Relaxed crystal structures

PaO (Fm-3m), no spin, relaxed in r2SCAN:
{"group": "Fm-3m", "cell": {"a": 4.921}, "sites": [["Pa", "4a", 0, 0, 0], ["O", "4b", 0.5, 0.5, 0.5]]}

LiPaN2 (Fm-3m), relaxed in r2SCAN:
{"group": "Fm-3m", "cell": {"a": 5.56}, "sites": [["Pa", "4a", 0, 0, 0], ["Li", "4b", 0.5, 0.5, 0.5], ["N", "8c", 0.25, 0.25, 0.25]]}

PaO2F (Fm-3m), relaxed in r2SCAN:
{"group": "Fm-3m", "cell": {"a": 5.478}, "sites": [["Pa", "4a", 0, 0, 0], ["F", "4b", 0.5, 0.5, 0.5], ["O", "8c", 0.25, 0.25, 0.25]]}

PaNH2 (Fm-3m), relaxed in r2SCAN:
{"group": "Fm-3m", "cell": {"a": 5.186}, "sites": [["Pa", "4a", 0, 0, 0], ["N", "4b", 0.5, 0.5, 0.5], ["H", "8c", 0.25, 0.25, 0.25]]}
